Relaxed crystal structures

CsBiHgTe3 (Cmcm), relaxed in r2SCAN+rVV10:
{"group": "Cmcm", "cell": {"a": 4.577, "b": 16.435, "c": 11.883}, "sites": [["Cs", "4c", 0, 0.2509, 0.25], ["Bi", "4a", 0, 0, 0], ["Hg", "4c", 0, 0.5495, 0.25], ["Te", "4c", 0, 0.9383, 0.25], ["Te", "8f", 0, 0.3705, 0.5408]]}

CsBiCdTe3 (Cmcm), relaxed in r2SCAN+rVV10:
{"group": "Cmcm", "cell": {"a": 4.581, "b": 16.568, "c": 11.889}, "sites": [["Cs", "4c", 0, 0.2528, 0.25], ["Bi", "4a", 0, 0, 0], ["Cd", "4c", 0, 0.544, 0.25], ["Te", "4c", 0, 0.9379, 0.25], ["Te", "8f", 0, 0.3717, 0.5445]]}
